Relaxed structures from a DFT study of the 180° domain wall on (11-20) in wurtzite Al0.917Mg0.042Hf0.042N

They can include metastable forms and reference structures, such as a clean host or a free molecule. Learned potentials proposed many of the starting structures, and made any amorphous part.

The alloy with the wall at one place (Al110Hf5Mg5N120), relaxed in r2SCAN+rVV10:
240
Lattice="9.9929 0 -0.0046 0 10.8563 0.0057 -0.0112 2.7257 23.5879" pbc="T T T"
N 5.268 10.149 0.693
N 7.831 3.009 0.808
Al 9.746 3.027 0.842
N 0.327 4.791 0.839
Al 2.227 4.799 0.846
N 5.316 4.825 0.812
Al 7.259 4.803 0.823
N 7.842 8.302 0.801
N 2.802 8.418 0.824
Al 4.741 8.396 0.786
Al 9.708 8.394 0.831
N 0.25 10.212 0.839
Al 2.186 10.174 0.823
Mg 7.404 10.207 0.759
N 2.793 3.013 0.856
Al 4.707 3.085 0.864
N 7.859 5.746 2.279
N 5.317 7.516 2.341
Al 7.242 7.489 2.324
Hf 4.835 0.274 2.353
Al 9.668 0.289 2.391
N 0.308 2.08 2.379
Al 2.181 2.104 2.39
Al 7.297 2.142 2.404
N 5.37 2.231 2.384
N 2.813 5.719 2.366
Al 4.717 5.712 2.363
Al 9.709 5.711 2.368
N 0.347 7.512 2.382
Al 2.224 7.505 2.361
N 2.763 11.13 2.385
N 7.764 0.332 2.483
N 2.802 2.973 3.948
N 0.334 4.804 3.945
Al 2.244 4.806 3.941
N 5.179 4.816 3.907
N 2.826 8.417 3.945
Al 4.731 8.351 3.907
N 7.832 8.409 3.918
Al 9.726 8.41 3.917
N 7.874 2.906 3.976
Al 9.723 2.997 3.959
Al 4.714 3.052 3.966
Mg 7.235 4.816 3.957
N 0.307 10.228 3.952
Al 2.198 10.212 3.967
Al 7.286 10.211 3.994
N 5.352 10.139 4.083
N 5.371 7.42 5.406
N 0.341 2.081 5.525
Al 2.229 2.096 5.519
N 5.317 2.089 5.488
Al 7.243 2.094 5.5
Al 4.716 5.633 5.478
N 2.798 5.716 5.526
Al 9.732 5.698 5.513
N 0.312 7.53 5.5
Al 2.191 7.496 5.484
Al 7.29 7.482 5.462
N 2.818 11.127 5.519
N 7.833 11.137 5.544
Al 4.721 11.185 5.537
Al 9.723 11.153 5.503
N 7.89 5.768 5.631
N 5.361 4.747 6.972
Al 9.698 8.428 7.04
N 7.753 8.456 7.048
N 2.831 2.991 7.079
Al 4.745 3.006 7.065
N 7.824 2.987 7.084
Al 9.724 2.991 7.068
N 0.321 4.782 7.077
Al 2.219 4.802 7.088
Al 7.232 4.805 7.063
N 2.745 8.429 7.083
Hf 4.8 8.431 7.073
N 0.296 10.235 7.08
Al 2.187 10.262 7.086
Al 7.274 10.292 7.094
N 5.36 10.388 7.118
N 0.333 2.091 8.641
Al 2.234 2.105 8.64
Al 7.223 2.112 8.633
Al 9.731 5.678 8.628
N 0.275 7.519 8.611
Al 2.174 7.479 8.648
Al 7.281 7.505 8.612
N 2.818 11.141 8.645
Al 9.727 11.161 8.632
N 5.315 2.126 8.666
Mg 4.746 5.644 8.674
N 2.696 5.709 8.652
N 7.81 5.694 8.69
Al 4.717 11.21 8.69
N 7.825 11.176 8.65
N 5.406 7.587 8.772
N 7.877 8.533 10.09
Al 9.769 8.467 10.14
N 2.818 2.987 10.218
N 7.83 2.956 10.211
Al 9.722 2.967 10.208
Al 7.21 4.726 10.215
N 0.318 4.761 10.202
Al 2.214 4.785 10.195
N 2.79 8.424 10.207
N 0.338 10.249 10.185
Al 2.225 10.247 10.214
N 5.305 10.247 10.227
Al 7.208 10.301 10.187
Al 4.72 2.995 10.253
Al 4.692 8.456 10.253
N 5.362 4.725 10.362
Al 9.789 5.652 11.734
N 0.229 7.487 11.708
Al 2.212 7.481 11.736
Al 9.717 11.143 11.731
N 0.311 2.062 11.758
Al 2.231 2.06 11.753
N 5.295 2.058 11.776
Al 7.213 2.067 11.754
N 7.862 5.574 11.77
N 2.77 5.709 11.761
Al 4.7 5.69 11.769
N 5.275 7.511 11.796
Hf 7.355 7.507 11.759
N 2.806 11.137 11.757
N 7.783 11.147 11.753
Al 4.723 11.161 11.773
Al 0.395 8.443 13.34
N 9.786 10.153 13.3
Al 0.418 2.998 13.41
N 2.338 2.991 13.399
Al 5.393 3.018 13.402
N 7.307 2.992 13.4
Al 7.949 4.716 13.439
Al 2.885 4.769 13.414
N 4.798 4.793 13.416
N 9.864 4.778 13.385
N 2.317 8.414 13.382
Al 2.896 10.218 13.416
N 4.827 10.224 13.401
Al 7.916 10.269 13.434
Al 5.357 8.472 13.45
N 7.283 8.502 13.522
N 9.756 7.443 14.808
Al 2.928 2.081 14.945
N 4.829 2.1 14.938
N 9.765 2.241 14.948
Al 0.423 5.663 14.925
Al 5.404 5.692 14.93
N 7.311 5.694 14.934
Al 2.942 7.501 14.919
N 4.831 7.505 14.941
Mg 0.41 11.198 14.924
Al 5.399 11.156 14.944
Al 7.913 2.117 14.954
N 2.313 5.72 14.95
Al 7.865 7.488 14.974
N 2.446 11.136 14.955
N 7.31 11.172 14.961
Al 0.405 3.021 16.509
N 2.315 3.008 16.506
Al 5.408 2.999 16.491
N 7.308 3.015 16.514
Al 2.913 4.801 16.511
N 4.814 4.792 16.471
Al 7.908 4.803 16.522
N 9.814 4.847 16.523
Hf 0.348 8.425 16.523
N 2.397 8.434 16.504
Al 5.42 8.409 16.526
N 7.374 8.41 16.543
N 4.875 10.225 16.523
Al 2.97 10.274 16.514
Al 7.845 10.279 16.549
N 9.721 10.303 16.63
N 4.803 2.106 18.03
Al 5.405 5.698 18.007
N 4.812 7.449 17.988
Al 2.902 2.098 18.066
Al 7.904 2.108 18.066
N 9.811 2.135 18.084
Al 0.419 5.672 18.117
N 2.309 5.713 18.072
N 7.315 5.701 18.083
Al 2.958 7.506 18.103
Al 0.408 11.196 18.123
N 2.308 11.152 18.063
Al 5.4 11.169 18.094
N 7.3 11.173 18.104
N 9.794 7.449 18.207
Al 7.871 7.51 18.154
N 4.767 4.748 19.523
N 2.309 2.986 19.644
Al 5.402 2.957 19.591
N 7.307 3.013 19.607
Al 2.863 4.782 19.617
Al 7.941 4.793 19.628
N 2.325 8.444 19.64
Mg 5.394 8.501 19.636
Al 2.911 10.28 19.649
N 4.763 10.405 19.643
Al 0.411 2.989 19.663
N 9.84 4.796 19.674
Al 0.408 8.459 19.713
N 7.442 8.457 19.668
Al 7.917 10.259 19.659
N 9.835 10.27 19.666
Al 0.439 5.72 21.239
N 2.37 5.704 21.222
Hf 5.356 5.707 21.235
N 7.408 5.761 21.193
Al 2.858 7.564 21.246
Al 7.969 7.579 21.214
Al 0.413 11.162 21.238
N 2.301 11.168 21.222
Al 5.398 11.182 21.203
N 7.307 11.17 21.214
Al 2.903 12.958 21.227
N 4.799 12.996 21.188
Al 7.899 12.97 21.184
N 9.8 12.957 21.21
N 9.868 7.521 21.254
N 4.72 7.577 21.327
N 7.307 3.122 22.608
Al 5.446 2.991 22.721
N 7.314 8.438 22.729
Al 7.901 10.216 22.75
N 9.835 10.235 22.746
N 4.796 10.254 22.732
Al 0.362 3.016 22.765
N 2.279 2.997 22.774
Al 2.83 4.77 22.825
Al 7.955 4.816 22.757
N 9.867 4.821 22.779
Al 0.4 8.469 22.795
N 2.305 8.461 22.785
Al 5.402 8.509 22.776
Al 2.877 10.234 22.752
N 4.76 4.73 22.909

The alloy with the wall at one place (Al110Hf5Mg5N120), relaxed in r2SCAN+rVV10:
240
Lattice="9.9929 0 0.0052 0 10.8563 0.0067 0.0119 2.7278 23.5848" pbc="T T T"
N 0.364 10.139 0.717
N 2.822 3.002 0.804
Al 4.726 2.985 0.834
N 7.81 2.954 0.835
Al 9.74 3.003 0.823
N 0.312 4.783 0.775
Al 2.236 4.763 0.819
N 2.866 8.417 0.796
Al 4.757 8.447 0.847
Al 9.774 8.438 0.778
Al 2.247 10.201 0.806
N 5.305 10.209 0.826
Al 7.206 4.695 0.875
N 5.304 4.76 0.866
Al 7.221 10.257 0.882
N 7.822 8.473 0.951
N 0.391 7.426 2.218
Mg 9.742 0.334 2.342
Al 9.728 5.647 2.326
Al 2.29 7.479 2.314
N 2.819 0.284 2.353
Al 4.726 0.28 2.367
N 7.701 0.286 2.407
Al 2.223 2.106 2.357
N 5.304 2.079 2.366
Al 7.21 2.069 2.384
N 0.374 2.237 2.365
N 2.827 5.683 2.362
Al 4.718 5.682 2.371
N 7.822 5.706 2.361
N 5.295 7.494 2.364
Al 7.175 7.487 2.419
N 2.826 2.998 3.934
Al 4.724 2.986 3.916
N 7.823 3.002 3.926
Al 9.736 3.01 3.929
N 0.318 4.838 3.938
Al 2.224 4.792 3.934
N 5.326 4.777 3.899
Al 7.228 4.789 3.939
N 2.753 8.396 3.925
Al 4.703 8.398 3.944
Hf 9.801 8.409 3.94
N 5.261 10.209 3.944
N 7.748 8.422 3.963
Al 2.287 10.267 3.954
Al 7.17 10.261 3.951
N 0.412 10.291 4.053
Al 4.73 5.683 5.431
N 5.318 7.436 5.406
N 0.33 2.125 5.505
Al 2.233 2.096 5.494
N 5.328 2.091 5.452
Al 7.232 2.086 5.48
N 2.82 5.684 5.505
N 7.828 5.706 5.491
Al 9.718 5.662 5.536
Al 7.177 7.496 5.539
N 7.83 11.145 5.488
N 2.834 11.156 5.52
Al 4.734 11.155 5.512
Al 9.729 11.186 5.549
N 0.347 7.44 5.627
Al 2.269 7.497 5.559
N 5.37 4.732 6.944
Al 4.737 2.943 7.016
N 7.825 2.974 7.035
Al 7.277 4.768 7.033
N 2.831 3.001 7.059
Al 9.721 2.978 7.083
N 0.295 4.787 7.095
Al 2.193 4.781 7.052
N 2.696 8.434 7.089
N 7.811 8.439 7.059
Al 9.729 8.448 7.135
Mg 4.742 8.489 7.056
Al 2.216 10.24 7.076
N 0.302 10.258 7.093
Al 7.228 10.273 7.072
N 5.372 10.392 7.058
N 0.345 2.09 8.622
Al 2.228 2.087 8.621
N 5.325 2.125 8.617
Al 7.241 2.102 8.632
N 2.742 5.718 8.636
N 7.757 5.717 8.621
Al 2.17 7.555 8.642
N 2.83 11.155 8.633
Al 4.738 11.163 8.616
N 7.831 11.155 8.641
Hf 4.797 5.689 8.661
Al 9.689 5.715 8.659
N 0.279 7.511 8.674
N 5.406 7.566 8.749
Al 7.275 7.561 8.656
Al 9.72 11.156 8.667
N 7.879 3.052 10.073
N 5.306 10.233 10.14
N 2.801 3.031 10.155
Al 4.711 2.959 10.161
Al 9.753 3.017 10.174
N 0.279 4.823 10.193
Al 2.173 4.785 10.199
Al 7.317 4.769 10.225
N 2.802 8.433 10.175
N 7.847 8.443 10.177
Al 4.725 8.491 10.2
Al 9.742 8.465 10.213
N 0.329 10.233 10.178
Al 2.245 10.219 10.166
Al 7.243 10.208 10.173
N 5.363 4.703 10.342
N 4.765 1.976 11.733
N 0.059 2.121 11.793
Al 2.794 2.054 11.787
Mg 7.946 2.053 11.818
N 2.316 5.734 11.82
Al 0.392 5.759 11.847
Al 2.903 7.512 11.831
N 4.819 7.534 11.817
Al 7.926 7.545 11.846
N 9.851 7.536 11.85
N 2.349 11.114 11.82
Al 5.433 11.091 11.798
N 7.307 11.052 11.816
Al 0.43 11.161 11.829
N 7.38 5.742 11.853
Al 5.472 5.809 11.876
N 7.286 8.48 13.288
Al 7.919 10.217 13.334
Al 0.47 3.016 13.364
N 2.433 3.018 13.398
Hf 5.345 3.007 13.376
Al 7.961 4.835 13.425
N 9.864 4.814 13.399
Al 2.884 4.871 13.38
N 4.778 4.957 13.388
Al 0.445 8.437 13.392
N 2.352 8.44 13.369
Al 5.436 8.442 13.355
Al 2.929 10.232 13.357
N 4.816 10.243 13.359
N 9.83 10.243 13.376
N 7.349 3.051 13.479
N 9.862 2.108 14.947
Al 2.919 7.536 14.946
N 4.839 7.541 14.919
Al 0.421 11.143 14.921
N 2.318 11.142 14.925
Al 5.445 11.08 14.908
N 7.346 11.147 14.944
Al 2.886 2.075 14.992
Al 7.955 2.098 14.976
N 7.297 5.614 14.969
Al 0.44 5.748 14.962
N 2.347 5.72 14.962
Al 5.445 5.767 14.98
Mg 7.912 7.544 14.962
N 9.958 7.538 14.952
N 4.805 2.017 15.092
N 4.77 10.163 16.4
Al 0.431 3.03 16.502
N 2.328 3.021 16.519
Al 5.456 3.059 16.547
Al 2.931 4.828 16.516
N 4.833 4.814 16.507
Al 7.924 4.825 16.514
N 9.834 4.819 16.523
Al 0.444 8.418 16.499
N 2.338 8.432 16.521
Al 5.431 8.374 16.5
Al 2.874 10.214 16.467
Al 7.974 10.228 16.486
N 9.873 10.251 16.513
N 7.353 2.992 16.551
N 7.292 8.523 16.647
N 4.792 7.468 17.984
Al 7.987 2.144 18.094
N 9.88 2.117 18.086
Al 2.887 2.156 18.089
N 4.799 2.248 18.118
Al 0.432 5.726 18.074
N 2.332 5.709 18.085
Al 5.425 5.736 18.073
N 7.34 5.736 18.086
Al 2.937 7.518 18.067
N 9.854 7.527 18.078
Al 7.936 7.558 18.098
Al 0.465 11.163 18.056
N 2.399 11.166 18.066
Hf 5.388 11.153 18.061
N 7.444 11.182 18.07
Al 0.447 3.033 19.642
N 7.345 3.042 19.635
Al 2.935 4.838 19.649
Al 7.936 4.841 19.63
Al 0.432 8.415 19.635
Al 8.014 10.225 19.602
N 9.914 10.266 19.644
N 2.343 3.024 19.663
Al 5.44 3.084 19.686
N 9.84 4.824 19.651
N 4.841 4.851 19.666
N 2.343 8.421 19.654
Mg 5.431 8.371 19.678
N 7.494 8.451 19.701
Al 2.874 10.229 19.666
N 4.745 10.302 19.74
N 7.301 11.248 21.054
Al 0.449 5.705 21.221
N 2.334 5.713 21.22
Al 5.439 5.714 21.25
N 7.348 5.689 21.214
Al 2.935 7.509 21.225
Al 7.976 7.463 21.195
N 9.873 7.507 21.228
Al 0.463 11.18 21.201
N 2.358 11.171 21.245
Al 5.395 11.21 21.197
Al 2.943 12.986 21.221
N 4.84 12.994 21.225
Al 7.95 13.023 21.184
N 9.843 12.966 21.195
N 4.781 7.434 21.342
Al 0.456 3.023 22.739
N 2.38 3.036 22.749
Al 0.46 8.446 22.732
Al 2.987 10.23 22.75
N 9.807 10.221 22.715
Al 5.432 3.028 22.774
N 7.359 2.993 22.766
Al 2.949 4.805 22.75
N 4.873 4.786 22.783
Al 7.933 4.781 22.763
N 9.849 4.793 22.762
N 7.322 8.262 22.774
Al 5.375 8.353 22.784
N 2.377 8.478 22.766
N 5.018 10.234 22.786
Hf 7.728 10.221 22.759

The alloy with the wall at one place (Al110Hf5Mg5N120), relaxed in r2SCAN+rVV10:
240
Lattice="9.9929 0 0 0 10.8563 0 0.0241 2.7423 23.5831" pbc="T T T"
N 0.365 10.139 0.718
N 2.823 3.001 0.803
Al 4.727 2.984 0.831
N 7.811 2.954 0.835
Al 9.741 3.002 0.818
N 0.313 4.782 0.775
Al 2.237 4.762 0.818
N 2.867 8.416 0.796
Al 4.758 8.446 0.845
Al 9.775 8.437 0.773
Al 2.247 10.2 0.806
N 5.306 10.208 0.825
Al 7.207 4.694 0.872
N 5.304 4.758 0.862
N 7.824 8.473 0.95
Al 7.222 10.257 0.881
N 0.393 7.425 2.219
Mg 9.743 0.333 2.337
Al 9.73 5.646 2.321
Al 2.291 7.477 2.313
N 2.82 0.282 2.353
Al 4.727 0.278 2.366
N 7.702 0.285 2.408
Al 2.225 2.104 2.356
N 5.305 2.076 2.362
Al 7.211 2.068 2.383
N 0.376 2.236 2.365
N 2.828 5.682 2.361
Al 4.719 5.681 2.365
N 7.824 5.706 2.358
N 5.297 7.492 2.361
Al 7.176 7.487 2.417
N 2.828 2.995 3.933
Al 4.726 2.983 3.911
N 7.825 3.002 3.926
Al 9.737 3.009 3.924
N 0.322 4.836 3.938
Al 2.227 4.789 3.935
N 5.329 4.774 3.888
Al 7.231 4.789 3.934
N 2.755 8.395 3.925
Al 4.706 8.395 3.942
Hf 9.802 8.408 3.935
N 5.263 10.205 3.942
N 7.749 8.421 3.961
Al 2.288 10.266 3.955
Al 7.171 10.26 3.951
N 0.413 10.29 4.055
N 5.33 2.083 5.443
Al 4.732 5.679 5.419
N 5.32 7.433 5.405
N 0.33 2.124 5.506
Al 2.232 2.092 5.491
Al 7.233 2.083 5.476
N 2.822 5.681 5.505
N 7.838 5.706 5.484
Al 9.728 5.663 5.529
Al 7.179 7.495 5.535
Al 4.734 11.149 5.509
N 7.83 11.142 5.49
N 2.833 11.152 5.522
Al 9.728 11.185 5.544
N 0.351 7.44 5.628
Al 2.271 7.493 5.556
N 5.38 4.707 6.907
Al 4.726 2.937 7.004
N 7.839 2.976 7.034
Al 7.276 4.76 7.015
N 2.827 3.001 7.054
Al 9.729 2.982 7.083
N 0.311 4.789 7.099
Al 2.212 4.783 7.069
N 2.692 8.431 7.09
N 7.824 8.446 7.051
Al 9.733 8.45 7.136
Mg 4.727 8.492 7.052
Al 2.21 10.235 7.083
N 0.305 10.256 7.096
Al 7.225 10.271 7.08
N 5.374 10.382 7.056
N 0.326 2.094 8.617
Al 2.246 2.073 8.6
N 5.289 2.107 8.577
Al 7.229 2.083 8.586
N 2.792 5.715 8.633
Hf 4.878 5.696 8.629
N 7.727 5.715 8.597
Al 9.697 5.727 8.625
Al 2.186 7.52 8.62
Al 7.296 7.554 8.62
N 2.807 11.155 8.614
Al 4.735 11.174 8.591
N 7.825 11.168 8.624
Al 9.735 11.179 8.637
N 0.255 7.501 8.665
N 5.394 7.578 8.705
N 2.346 3.021 10.233
Al 5.424 2.976 10.232
N 7.291 3.078 10.152
Al 2.916 10.2 10.247
N 4.829 10.217 10.227
Al 0.424 3.027 10.265
Al 2.864 4.781 10.324
Al 7.898 4.787 10.28
N 9.821 4.812 10.264
N 2.314 8.431 10.259
N 7.404 8.44 10.256
Al 0.392 8.457 10.301
Al 5.483 8.493 10.304
Al 7.928 10.228 10.278
N 9.849 10.241 10.269
N 4.802 4.739 10.429
N 4.774 2 11.691
N 0.014 2.106 11.818
Al 2.854 2.057 11.76
Mg 7.969 2.086 11.77
Al 0.403 5.734 11.816
N 2.303 5.74 11.819
N 7.336 5.725 11.827
Al 2.922 7.544 11.799
Al 7.932 7.55 11.827
N 9.83 7.527 11.834
N 4.821 7.552 11.793
Al 0.445 11.146 11.808
N 2.341 11.111 11.794
Al 5.442 11.084 11.758
N 7.291 11.058 11.793
Al 5.446 5.79 11.855
N 7.287 8.48 13.287
Al 7.912 10.224 13.335
Al 0.468 3.008 13.376
N 2.444 3.009 13.391
Hf 5.338 3.006 13.382
Al 7.948 4.834 13.422
N 9.863 4.813 13.389
Al 2.878 4.872 13.397
N 4.776 4.96 13.405
Al 0.439 8.433 13.398
N 2.356 8.438 13.367
Al 5.433 8.448 13.366
Al 2.925 10.236 13.361
N 9.832 10.243 13.371
N 4.819 10.258 13.354
N 7.34 3.047 13.476
N 9.861 2.107 14.949
Al 2.915 7.538 14.945
N 4.836 7.544 14.922
N 9.956 7.536 14.95
Al 0.417 11.141 14.92
N 2.316 11.144 14.925
Al 5.444 11.083 14.908
N 7.345 11.149 14.943
Al 2.884 2.075 14.993
Al 7.952 2.1 14.973
N 7.297 5.616 14.969
Al 0.433 5.745 14.96
N 2.341 5.722 14.969
Al 5.445 5.769 14.984
Mg 7.911 7.546 14.962
N 4.802 2.018 15.097
N 4.768 10.165 16.4
Al 0.429 3.031 16.506
N 2.326 3.022 16.52
Al 2.93 4.83 16.52
N 4.832 4.816 16.512
Al 7.923 4.826 16.515
N 9.832 4.819 16.519
Al 0.443 8.418 16.501
N 2.336 8.433 16.522
Al 5.43 8.377 16.503
Al 2.872 10.215 16.467
Al 7.973 10.228 16.486
N 9.871 10.251 16.51
N 7.352 2.993 16.551
Al 5.455 3.062 16.551
N 7.29 8.524 16.648
N 4.791 7.469 17.985
Al 7.986 2.145 18.094
N 9.879 2.117 18.083
Al 2.886 2.157 18.09
N 4.798 2.249 18.119
Al 0.431 5.726 18.075
N 2.33 5.71 18.088
Al 5.425 5.738 18.076
N 7.339 5.737 18.087
Al 2.935 7.519 18.068
N 9.852 7.527 18.073
Al 7.935 7.559 18.099
Al 0.464 11.163 18.057
N 2.398 11.167 18.066
Hf 5.387 11.154 18.061
N 7.444 11.183 18.069
Al 0.446 3.034 19.643
N 7.344 3.043 19.635
Al 7.936 4.841 19.63
N 9.839 4.824 19.647
Al 0.431 8.415 19.636
Al 8.014 10.226 19.602
N 9.913 10.266 19.639
N 2.342 3.024 19.664
Al 5.439 3.085 19.686
Al 2.935 4.838 19.65
N 4.841 4.852 19.667
N 2.342 8.421 19.655
Mg 5.431 8.372 19.678
N 7.493 8.452 19.701
Al 2.873 10.229 19.666
N 4.744 10.302 19.74
N 7.301 11.249 21.054
Al 0.449 5.705 21.222
N 2.334 5.714 21.221
Al 5.439 5.714 21.25
N 7.348 5.689 21.214
Al 2.935 7.509 21.225
Al 7.976 7.463 21.194
N 9.873 7.507 21.223
Al 0.463 11.18 21.201
N 2.358 11.171 21.245
Al 5.395 11.211 21.197
Al 2.943 12.985 21.221
N 4.84 12.993 21.225
Al 7.95 13.023 21.184
N 9.843 12.966 21.191
N 4.781 7.434 21.341
Al 0.457 3.023 22.739
N 2.38 3.036 22.75
Al 2.95 4.804 22.75
Al 0.46 8.445 22.731
Al 2.987 10.23 22.749
N 9.808 10.22 22.71
Al 5.433 3.027 22.774
N 7.359 2.993 22.766
N 4.872 4.785 22.782
Al 7.934 4.781 22.762
N 9.849 4.792 22.757
N 7.323 8.263 22.773
Al 5.376 8.353 22.782
N 2.378 8.477 22.766
N 5.017 10.234 22.784
Hf 7.73 10.221 22.758

The alloy with the wall at one place (Al110Hf5Mg5N120), relaxed in r2SCAN+rVV10:
240
Lattice="9.9929 0 0 0 10.8563 0 0.0241 2.7423 23.5831" pbc="T T T"
N 0.372 10.139 0.722
N 2.83 3.002 0.807
Al 4.734 2.985 0.836
N 7.818 2.955 0.838
Al 9.748 3.003 0.822
N 0.32 4.783 0.778
Al 2.244 4.763 0.822
N 2.874 8.417 0.799
Al 4.765 8.447 0.848
Al 9.782 8.438 0.776
Al 2.255 10.201 0.81
N 5.314 10.209 0.829
Al 7.214 4.695 0.876
N 5.312 4.76 0.867
Al 7.23 10.257 0.885
N 7.831 8.473 0.953
N 0.399 7.426 2.222
Mg 9.751 0.334 2.34
Al 9.736 5.647 2.324
Al 2.298 7.479 2.317
N 2.827 0.284 2.356
Al 4.735 0.28 2.37
N 7.71 0.286 2.41
Al 2.232 2.106 2.359
N 5.312 2.078 2.368
Al 7.218 2.069 2.386
N 0.383 2.237 2.368
N 2.836 5.684 2.364
Al 4.726 5.683 2.37
N 7.831 5.706 2.362
N 5.304 7.494 2.365
Al 7.183 7.488 2.421
N 2.835 2.998 3.937
Al 4.732 2.986 3.917
N 7.832 3.002 3.928
Al 9.745 3.01 3.927
N 0.328 4.838 3.941
Al 2.233 4.792 3.936
N 5.335 4.777 3.897
Al 7.237 4.79 3.94
N 2.762 8.397 3.927
Al 4.712 8.399 3.944
Hf 9.81 8.409 3.938
N 5.27 10.209 3.947
N 7.757 8.423 3.964
Al 2.296 10.268 3.958
Al 7.179 10.261 3.953
N 0.421 10.291 4.057
Al 4.739 5.684 5.427
N 5.327 7.437 5.406
N 0.34 2.124 5.509
Al 2.243 2.096 5.497
N 5.338 2.092 5.452
Al 7.241 2.086 5.479
N 2.829 5.684 5.505
N 7.839 5.707 5.49
Al 9.728 5.662 5.534
Al 7.186 7.496 5.539
N 7.839 11.145 5.49
N 2.844 11.157 5.523
Al 4.744 11.156 5.515
Al 9.738 11.185 5.547
N 0.356 7.439 5.631
Al 2.277 7.496 5.56
N 5.383 4.731 6.933
Al 4.745 2.944 7.016
N 7.838 2.973 7.032
Al 7.289 4.768 7.031
N 2.839 3.002 7.062
Al 9.733 2.975 7.085
N 0.303 4.785 7.099
Al 2.201 4.782 7.054
N 2.702 8.436 7.089
N 7.823 8.441 7.057
Al 9.74 8.446 7.136
Mg 4.747 8.495 7.051
Al 2.227 10.242 7.081
N 0.312 10.258 7.097
Al 7.239 10.274 7.076
N 5.383 10.394 7.063
N 0.356 2.089 8.635
Al 2.248 2.088 8.626
N 5.329 2.138 8.617
Al 7.25 2.107 8.622
N 2.751 5.716 8.634
Hf 4.811 5.694 8.641
N 7.758 5.715 8.62
Al 2.18 7.559 8.641
Al 7.281 7.562 8.645
N 2.844 11.151 8.636
Al 4.76 11.167 8.621
N 7.836 11.153 8.646
Al 9.7 5.71 8.656
N 0.281 7.513 8.683
N 5.405 7.576 8.736
Al 9.732 11.15 8.662
N 7.895 3.072 10.066
N 2.819 3.02 10.187
Al 4.719 2.96 10.192
Al 9.744 3.006 10.189
N 0.313 4.821 10.217
Al 2.186 4.802 10.228
N 2.83 8.433 10.194
N 7.844 8.424 10.196
Al 9.723 8.443 10.247
Al 4.732 8.471 10.228
N 0.358 10.229 10.196
Al 2.24 10.237 10.19
N 5.337 10.241 10.183
Al 7.25 10.226 10.215
Al 7.295 4.795 10.251
N 5.371 4.739 10.362
N 5.229 2.018 11.675
Al 2.266 2.063 11.732
Mg 7.383 2.056 11.702
N 2.792 5.735 11.736
Al 2.244 7.529 11.743
N 5.297 7.535 11.741
Al 7.239 7.527 11.744
N 7.896 11.03 11.726
N 2.805 11.136 11.737
Al 4.731 11.114 11.712
Al 9.764 11.139 11.747
N 0.34 2.094 11.755
N 7.837 5.737 11.779
Al 4.707 5.799 11.784
Al 9.75 5.757 11.769
N 0.335 7.528 11.767
N 7.306 8.495 13.311
Al 0.444 3.02 13.401
N 2.434 3.004 13.403
Hf 5.325 3.016 13.402
Al 2.853 4.849 13.412
N 9.891 4.804 13.408
N 4.771 4.954 13.432
Al 0.448 8.448 13.429
N 2.38 8.44 13.387
Al 5.438 8.467 13.39
Al 2.91 10.22 13.391
N 4.827 10.245 13.378
Al 7.947 10.195 13.368
N 9.884 10.23 13.413
N 7.351 3.054 13.492
Al 7.951 4.817 13.451
Al 2.934 7.534 14.944
N 4.845 7.541 14.927
Al 0.437 11.143 14.934
N 2.325 11.146 14.938
Al 5.455 11.082 14.909
N 7.353 11.147 14.943
Al 2.894 2.071 14.999
Al 7.953 2.095 14.975
N 9.858 2.102 14.952
N 7.302 5.619 14.975
Al 0.443 5.746 14.964
N 2.342 5.725 14.971
Al 5.454 5.77 14.978
Mg 7.922 7.542 14.957
N 9.957 7.53 14.955
N 4.804 2.002 15.115
N 4.78 10.159 16.405
Al 0.434 3.031 16.511
N 2.33 3.022 16.522
Al 2.938 4.829 16.522
N 4.839 4.815 16.511
Al 7.928 4.824 16.52
N 9.837 4.818 16.523
Al 0.45 8.416 16.506
N 2.344 8.43 16.523
Al 5.441 8.373 16.508
Al 2.885 10.211 16.475
Al 7.981 10.226 16.491
N 9.88 10.25 16.519
N 7.357 2.991 16.556
Al 5.459 3.058 16.556
N 7.302 8.521 16.649
N 4.799 7.466 17.989
Al 7.992 2.144 18.098
N 9.885 2.116 18.087
Al 2.893 2.157 18.093
N 4.803 2.25 18.127
Al 0.438 5.725 18.078
N 2.337 5.709 18.09
Al 5.431 5.735 18.077
N 7.346 5.736 18.091
Al 2.943 7.518 18.07
N 9.861 7.525 18.077
Al 7.943 7.557 18.101
Al 0.472 11.162 18.064
N 2.407 11.166 18.07
Hf 5.393 11.155 18.063
N 7.45 11.182 18.072
Al 0.453 3.033 19.647
N 7.351 3.042 19.639
Al 7.943 4.84 19.634
Al 0.439 8.415 19.639
Al 8.021 10.225 19.605
N 9.92 10.265 19.644
N 2.349 3.024 19.668
Al 5.446 3.085 19.692
Al 2.942 4.838 19.653
N 9.846 4.824 19.651
N 4.848 4.852 19.671
N 2.35 8.421 19.658
Mg 5.438 8.371 19.681
N 7.501 8.451 19.704
Al 2.882 10.229 19.671
N 4.752 10.302 19.743
N 7.308 11.249 21.057
Al 0.456 5.705 21.225
N 2.341 5.714 21.224
N 7.355 5.689 21.218
Al 2.943 7.509 21.228
Al 7.983 7.463 21.198
N 9.88 7.507 21.227
Al 0.471 11.18 21.205
N 2.366 11.171 21.248
Al 5.402 11.21 21.2
Al 2.95 12.986 21.225
N 4.847 12.993 21.23
Al 7.957 13.023 21.188
N 9.85 12.965 21.195
Al 5.446 5.715 21.253
N 4.788 7.435 21.345
Al 0.464 3.023 22.743
Al 0.468 8.446 22.735
N 9.816 10.22 22.714
N 2.387 3.036 22.753
Al 5.439 3.028 22.778
N 7.366 2.994 22.77
Al 2.957 4.805 22.753
N 4.88 4.786 22.786
Al 7.941 4.781 22.766
N 9.856 4.793 22.761
N 7.33 8.263 22.777
Al 5.383 8.353 22.786
N 2.385 8.478 22.769
Al 2.995 10.23 22.753
N 5.025 10.234 22.788
Hf 7.737 10.221 22.761
